Relaxed point defects in Y2PdZn (Amm2)

Each is one defect in a periodic cell, named by the atoms that it adds and removes. Nearby atoms may have rearranged, and its site needn't be the most stable one. Unless it was free, the lattice is the bulk crystal's, which may come from another functional.

One Zn vacancy (Pd12Y24Zn11), relaxed in r2SCAN:
47
Lattice="0 0 10.7187 -9.0183 -5.6919 -5.3593 -18.0366 -22.7677 0" pbc="T T T"
Y -24.8 -26.614 -1.476
Y -20.276 -22.768 -1.525
Y -15.782 -15.159 -1.521
Y -11.288 -11.384 -1.525
Pd -22.547 -24.688 -0.801
Pd -18.02 -20.891 -0.822
Pd -18.033 -17.076 -0.798
Pd -13.544 -13.26 -0.822
Pd -9.017 -9.464 -0.801
Zn -20.287 -20.864 0.799
Zn -15.782 -17.076 0.796
Zn -11.277 -13.288 0.799
Zn -11.277 -9.48 0.799
Zn -2.25 -1.904 0.799
Y -9.003 -7.569 1.426
Y -4.524 -3.815 1.426
Y -22.534 -22.768 1.46
Y -18.024 -18.984 1.481
Y -13.54 -15.168 1.481
Y -9.03 -11.384 1.46
Y 0 0 1.474
Y -20.324 -20.862 3.836
Y -15.782 -17.076 3.834
Y -11.24 -13.29 3.836
Y -11.24 -9.478 3.836
Y -6.764 -5.692 3.844
Y -2.287 -1.906 3.836
Pd -18.101 -22.768 4.514
Pd -13.463 -11.384 4.514
Pd -9.002 -7.568 4.537
Pd -4.526 -3.816 4.537
Pd -18.035 -18.996 4.558
Pd -13.529 -15.155 4.558
Zn -15.782 -18.942 6.15
Zn -15.782 -15.209 6.15
Zn -24.8 -26.583 6.175
Zn -20.314 -22.768 6.166
Zn -11.251 -11.384 6.166
Zn -6.764 -7.569 6.175
Y -22.558 -24.676 6.84
Y -18.022 -20.891 6.786
Y -13.543 -13.261 6.786
Y -9.006 -9.476 6.84
Y -4.509 -5.692 6.833
Y -15.782 -18.992 9.198
Y -6.764 -7.537 9.242
Pd -13.531 -17.076 9.921
